Relaxed crystal structures

SrHfSe3 (Pnma), relaxed in r2SCAN+rVV10:
{"group": "Pnma", "cell": {"a": 7.411, "b": 10.129, "c": 6.944}, "sites": [["Sr", "4c", 0.0899, 0.25, 0.469], ["Hf", "4a", 0, 0, 0], ["Se", "4c", 0.484, 0.25, 0.6039], ["Se", "8d", 0.1922, 0.551, 0.6853]]}
